Relaxed crystal structures

Na3AlS3 (P21/c), relaxed in r2SCAN+rVV10:
{"group": "P2_1/c", "cell": {"a": 7.018, "b": 12.382, "c": 8.738, "beta": 126.91}, "sites": [["Na", "4e", 0.1567, 0.1185, 0.4949], ["Na", "4e", 0.2064, 0.1067, 0.9099], ["Na", "4e", 0.2873, 0.6927, 0.5208], ["Al", "4e", 0.4735, 0.0762, 0.3522], ["S", "4e", 0.2164, 0.2122, 0.2246], ["S", "4e", 0.2952, 0.5855, 0.8197], ["S", "4e", 0.3126, 0.567, 0.2553]]}

Li3AlS3 (C2/c), relaxed in r2SCAN+rVV10:
{"group": "C2/c", "cell": {"a": 14.431, "b": 11.964, "c": 6.565, "beta": 118.26}, "sites": [["Li", "8f", 0.203, 0.5671, 0.0938], ["Li", "8f", 0.0863, 0.9201, 1.0245], ["Li", "4e", 0, 0.2793, 0.25], ["Li", "4e", 0, 0.5482, 0.25], ["Al", "8f", 0.1738, 0.2554, 0.0952], ["S", "8f", 0.1464, 0.2595, 0.7243], ["S", "8f", 0.1094, 0.1055, 0.1835], ["S", "8f", 0.1169, 0.4128, 0.1759]]}

Li3AlTe3 (C2221), relaxed in r2SCAN+rVV10:
{"group": "C222_1", "cell": {"a": 6.406, "b": 18.645, "c": 6.255}, "sites": [["Li", "4b", 0, 0.4202, 0.25], ["Li", "4b", 0, 0.2553, 0.25], ["Li", "4b", 0, 0.7541, 0.25], ["Al", "4b", 0, 0.0785, 0.25], ["Te", "4a", 0.7623, 0, 0], ["Te", "8c", 0.2417, 0.1628, 0.021]]}

Li3AlSe3 (P2221), relaxed in r2SCAN+rVV10:
{"group": "P222_1", "cell": {"a": 5.838, "b": 16.783, "c": 5.906}, "sites": [["Li", "2d", 0.5, 0.9228, 0.25], ["Li", "2c", 0, 0.766, 0.25], ["Li", "2c", 0, 0.4027, 0.25], ["Li", "2c", 0, 0.5871, 0.25], ["Li", "2d", 0.5, 0.4186, 0.25], ["Li", "2d", 0.5, 0.5935, 0.25], ["Al", "2c", 0, 0.0801, 0.25], ["Al", "2d", 0.5, 0.2388, 0.25], ["Se", "2a", 0.7743, 0, 0], ["Se", "4e", 0.2551, 0.1577, 0.0209], ["Se", "4e", 0.7322, 0.3218, 0.0087], ["Se", "2b", 0.2413, 0.5, 0]]}

Li3AlSe3 (P3m1), relaxed in r2SCAN:
{"group": "P3m1", "cell": {"a": 8.195, "c": 10.316}, "sites": [["Li", "1b", "1/3", "2/3", 0.095], ["Li", "1c", "2/3", "1/3", 0.3558], ["Li", "3d", 0.1692, 0.8308, 0.34], ["Li", "1b", "1/3", "2/3", 0.5593], ["Li", "3d", 0.8328, 0.1672, 0.5361], ["Li", "3d", 0.5145, 0.4855, 0.7364], ["Al", "3d", 0.8203, 0.1797, 0.0674], ["Al", "1a", 0, 0, 0.7373], ["Se", "1a", 0, 0, 0.9803], ["Se", "3d", 0.5037, 0.4963, -0.0184], ["Se", "1b", "1/3", "2/3", 0.3305], ["Se", "3d", 0.8347, 0.1653, 0.2886], ["Se", "1c", "2/3", "1/3", 0.6113], ["Se", "3d", 0.1566, 0.8434, 0.6533]]}

Na3AlTe3 (C2/c), relaxed in r2SCAN+rVV10:
{"group": "C2/c", "cell": {"a": 16.764, "b": 14.922, "c": 8.161, "beta": 117.81}, "sites": [["Na", "8f", 0.2014, 0.5725, 0.0953], ["Na", "8f", 0.1126, 0.921, 0.0483], ["Na", "4e", 0, 0.2719, 0.25], ["Na", "4e", 0, 0.5719, 0.25], ["Al", "8f", 0.1783, 0.2529, 0.0952], ["Te", "8f", 0.1425, 0.2624, 0.7421], ["Te", "8f", 0.1021, 0.1156, 0.1583], ["Te", "8f", 0.1271, 0.4038, 0.1799]]}

Li3AlSe3 (Pm), relaxed in r2SCAN:
{"group": "Pm", "cell": {"a": 6.999, "b": 12.697, "c": 6.554, "beta": 88.04}, "sites": [["Li", "2c", 0.49, 0.3177, 0.385], ["Li", "1b", 0.0094, 0.5, 0.373], ["Li", "2c", 0.159, 0.3305, 0.0813], ["Li", "1a", 0.1928, 0, 0.9126], ["Li", "2c", 0.6446, 0.1758, 0.9512], ["Li", "1a", 0.8253, 0, 0.8084], ["Li", "2c", 0.8415, 0.3604, 0.7333], ["Li", "1b", 0.3619, 0.5, 0.7632], ["Al", "2c", 0.9934, 0.1585, 0.3586], ["Al", "1a", 0.5126, 0, 0.3785], ["Al", "1b", 0.6654, 0.5, 0.1131], ["Se", "1a", 0.1665, 0, 0.4975], ["Se", "2c", 0.6741, 0.1497, 0.5227], ["Se", "2c", 0.1337, 0.3147, 0.4825], ["Se", "1b", 0.6491, 0.5, 0.478], ["Se", "2c", 0.9969, 0.1606, 0.0007], ["Se", "1a", 0.5139, 0, 0.0254], ["Se", "2c", 0.5088, 0.351, -0.0174], ["Se", "1b", 0.9892, 0.5, -0.0216]]}

Li3AlTe3 (Pm), relaxed in r2SCAN:
{"group": "Pm", "cell": {"a": 7.628, "b": 13.755, "c": 7.158, "beta": 88.41}, "sites": [["Li", "2c", 0.49, 0.3192, 0.385], ["Li", "1b", 0.0002, 0.5, 0.3831], ["Li", "2c", 0.1564, 0.333, 0.1047], ["Li", "1a", 0.1889, 0, 0.907], ["Li", "2c", 0.6504, 0.175, 0.9454], ["Li", "1a", 0.8259, 0, 0.8178], ["Li", "2c", 0.842, 0.36, 0.7477], ["Li", "1b", 0.3601, 0.5, 0.7726], ["Al", "2c", 0.993, 0.1586, 0.361], ["Al", "1a", 0.5121, 0, 0.3792], ["Al", "1b", 0.6614, 0.5, 0.1233], ["Te", "1a", 0.1672, 0, 0.5011], ["Te", "2c", 0.6731, 0.1517, 0.525], ["Te", "2c", 0.1351, 0.3149, 0.4979], ["Te", "1b", 0.6444, 0.5, 0.4908], ["Te", "2c", 1.001, 0.1632, 1.0005], ["Te", "1a", 0.5114, 0, 0.023], ["Te", "2c", 0.5032, 0.3492, 0.9879], ["Te", "1b", 0.9874, 0.5, 0.9898]]}

Li3AlTe3 (P1), relaxed in r2SCAN+rVV10:
{"group": "P1", "cell": {"a": 7.58, "b": 13.547, "c": 7.145, "alpha": 88.86, "beta": 89.05, "gamma": 88.82}, "sites": [["Li", "1a", 0.49, 0.325, 0.38], ["Li", "1a", 0.4868, 0.684, 0.3893], ["Li", "1a", -0.0098, 0.5049, 0.4075], ["Li", "1a", 0.16, 0.3398, 0.1354], ["Li", "1a", 0.159, 0.6662, 0.1309], ["Li", "1a", 0.1376, 0.9969, 0.9141], ["Li", "1a", 0.6726, 0.1676, 0.9152], ["Li", "1a", 0.6438, 0.8498, 0.9182], ["Li", "1a", 0.3063, 0.1971, 0.8162], ["Li", "1a", 0.8415, 0.3638, 0.7701], ["Li", "1a", 0.8602, 0.6667, 0.8061], ["Li", "1a", 0.3527, 0.5199, 0.7736], ["Al", "1a", 0.9848, 0.1597, 0.3786], ["Al", "1a", 0.9769, 0.838, 0.3735], ["Al", "1a", 0.4929, 0.0058, 0.3691], ["Al", "1a", 0.6543, 0.5062, 0.1309], ["Te", "1a", 0.1559, -0.0025, 0.5122], ["Te", "1a", 0.6567, 0.1578, 0.5164], ["Te", "1a", 0.654, 0.849, 0.518], ["Te", "1a", 0.1381, 0.3122, 0.524], ["Te", "1a", 0.1345, 0.6822, 0.5215], ["Te", "1a", 0.6359, 0.4987, 0.4976], ["Te", "1a", -0.0017, 0.1764, 0.0182], ["Te", "1a", -0.0125, 0.8314, 0.0155], ["Te", "1a", 0.4772, 0.0167, 0.0125], ["Te", "1a", 0.5001, 0.3513, 0.9889], ["Te", "1a", 0.4992, 0.6631, 0.9943], ["Te", "1a", 0.9844, 0.5023, 1.0106]]}

Li3AlSe3 (P1), relaxed in r2SCAN:
{"group": "P1", "cell": {"a": 7.039, "b": 12.586, "c": 13.369, "alpha": 90.48, "beta": 91.95, "gamma": 90.34}, "sites": [["Li", "1a", 0.49, 0.325, 0.265], ["Li", "1a", 0.454, 0.6706, 0.1578], ["Li", "1a", 0.9697, 0.4887, 0.1885], ["Li", "1a", 0.1504, 0.3345, 0.044], ["Li", "1a", 0.122, 0.6535, 0.0197], ["Li", "1a", 0.092, 0.9919, 0.928], ["Li", "1a", 0.6214, 0.1728, 1.0163], ["Li", "1a", 0.5887, 0.8227, 0.9299], ["Li", "1a", 0.2602, 0.1932, 0.863], ["Li", "1a", 0.813, 0.3345, 0.8718], ["Li", "1a", 0.33, 0.4828, 0.8475], ["Li", "1a", 0.7627, 0.6242, 0.859], ["Li", "1a", 0.619, 0.8411, 0.5461], ["Li", "1a", 0.1244, 0.9771, 0.548], ["Li", "1a", 0.5889, 0.4897, 0.5067], ["Li", "1a", 0.0763, 0.3367, 0.4284], ["Li", "1a", 0.2581, 0.1459, 0.3661], ["Li", "1a", 0.2386, 0.819, 0.3607], ["Li", "1a", 0.8176, 0.6531, 0.3315], ["Li", "1a", 0.7407, 0.9759, 0.3566], ["Li", "1a", 0.9375, 0.4804, 0.6518], ["Li", "1a", 0.4159, 0.3314, 0.6545], ["Li", "1a", -0.0339, 0.8338, 0.7547], ["Li", "1a", 0.4696, 0.9894, 0.7562], ["Al", "1a", 0.9704, 0.1519, 0.1527], ["Al", "1a", 0.9537, 0.8313, 0.1365], ["Al", "1a", 0.473, -0.0088, 0.1353], ["Al", "1a", 0.6198, 0.4902, 0.0417], ["Al", "1a", 0.5972, 0.1537, 0.5253], ["Al", "1a", 0.0855, 0.6655, 0.5286], ["Al", "1a", -0.0443, 0.1656, 0.6717], ["Al", "1a", 0.4479, 0.6609, 0.6684], ["Se", "1a", 0.1439, 0.9887, 0.2052], ["Se", "1a", 0.6486, 0.1378, 0.2149], ["Se", "1a", 0.64, 0.8428, 0.2081], ["Se", "1a", 0.1209, 0.2961, 0.2354], ["Se", "1a", 0.1126, 0.6891, 0.2165], ["Se", "1a", 0.6164, 0.5043, 0.2185], ["Se", "1a", 0.9645, 0.1696, -0.0214], ["Se", "1a", 0.9469, 0.8164, -0.0374], ["Se", "1a", 0.45, 0.0057, -0.0375], ["Se", "1a", 0.4692, 0.3383, 0.9643], ["Se", "1a", 0.4574, 0.6378, 0.9671], ["Se", "1a", 0.9396, 0.4884, 0.9844], ["Se", "1a", -0.0666, 0.1516, 0.4888], ["Se", "1a", 0.4421, 0.306, 0.4622], ["Se", "1a", 0.4446, -0.0026, 0.4629], ["Se", "1a", 0.418, 0.672, 0.4857], ["Se", "1a", -0.068, 0.5136, 0.4621], ["Se", "1a", -0.0595, 0.8227, 0.4675], ["Se", "1a", 0.621, 0.1648, 0.7059], ["Se", "1a", 0.1157, 0.0149, 0.7347], ["Se", "1a", 0.0948, 0.3232, 0.7348], ["Se", "1a", 0.1172, 0.6553, 0.71], ["Se", "1a", 0.6126, 0.8098, 0.7337], ["Se", "1a", 0.5975, 0.4993, 0.7105]]}

Li3AlSe3 (P1), relaxed in r2SCAN+rVV10:
{"group": "P1", "cell": {"a": 7.006, "b": 12.52, "c": 13.184, "alpha": 90.53, "beta": 91.24, "gamma": 89.97}, "sites": [["Li", "1a", 0.47, 0.315, 0.165], ["Li", "1a", 0.4582, 0.6784, 0.1384], ["Li", "1a", 0.9507, 0.4816, 0.1745], ["Li", "1a", 0.1294, 0.3249, 0.0192], ["Li", "1a", 0.12, 0.6511, 0.0076], ["Li", "1a", 0.0951, -0.0046, 0.9096], ["Li", "1a", 0.6025, 0.156, 0.9334], ["Li", "1a", 0.5959, 0.8156, 0.9173], ["Li", "1a", 0.2965, 0.5306, 0.3287], ["Li", "1a", 0.82, 0.3359, 0.8551], ["Li", "1a", 0.3207, 0.4658, 0.8374], ["Li", "1a", 0.7693, 0.6221, 0.8452], ["Li", "1a", 0.6295, 0.8425, 0.5341], ["Li", "1a", 0.1236, 0.9769, 0.5336], ["Li", "1a", 0.6201, 0.478, 0.5], ["Li", "1a", 0.08, 0.3201, 0.4231], ["Li", "1a", 0.3263, 0.1556, 0.3372], ["Li", "1a", 0.2507, 0.8323, 0.3444], ["Li", "1a", 0.8138, 0.6623, 0.323], ["Li", "1a", 0.7525, 0.9867, 0.3503], ["Li", "1a", 0.957, 0.4743, 0.6364], ["Li", "1a", 0.4185, 0.3251, 0.6508], ["Li", "1a", 0.9699, 0.8279, 0.7436], ["Li", "1a", 0.4635, 0.987, 0.7492], ["Al", "1a", 0.9505, 0.1518, 0.1399], ["Al", "1a", 0.955, 0.8315, 0.1274], ["Al", "1a", 0.4728, 0.9895, 0.1266], ["Al", "1a", 0.6106, 0.4916, 0.0289], ["Al", "1a", 0.5988, 0.1538, 0.523], ["Al", "1a", 0.0998, 0.6651, 0.5162], ["Al", "1a", 0.9656, 0.1613, 0.6676], ["Al", "1a", 0.4598, 0.6528, 0.6592], ["Se", "1a", 0.1371, 0.9882, 0.1976], ["Se", "1a", 0.636, 0.1354, 0.2124], ["Se", "1a", 0.6423, 0.8411, 0.2051], ["Se", "1a", 0.1162, 0.2954, 0.2215], ["Se", "1a", 0.1174, 0.6837, 0.2049], ["Se", "1a", 0.5976, 0.506, 0.2114], ["Se", "1a", 0.9496, 0.164, 0.9652], ["Se", "1a", 0.9493, 0.8147, 0.9519], ["Se", "1a", 0.442, 0.9862, 0.9536], ["Se", "1a", 0.465, 0.3341, 0.9673], ["Se", "1a", 0.4511, 0.6359, 0.9492], ["Se", "1a", 0.934, 0.4882, 0.975], ["Se", "1a", 0.932, 0.1474, 0.4806], ["Se", "1a", 0.4436, 0.3072, 0.458], ["Se", "1a", 0.4486, 0.9974, 0.456], ["Se", "1a", 0.437, 0.6665, 0.4706], ["Se", "1a", 0.9628, 0.5109, 0.4396], ["Se", "1a", 0.9502, 0.8192, 0.4533], ["Se", "1a", 0.6281, 0.1625, 0.7069], ["Se", "1a", 0.1153, 0.0029, 0.7184], ["Se", "1a", 0.098, 0.3228, 0.7256], ["Se", "1a", 0.1256, 0.6488, 0.6978], ["Se", "1a", 0.6176, 0.805, 0.7201], ["Se", "1a", 0.6145, 0.4918, 0.6999]]}
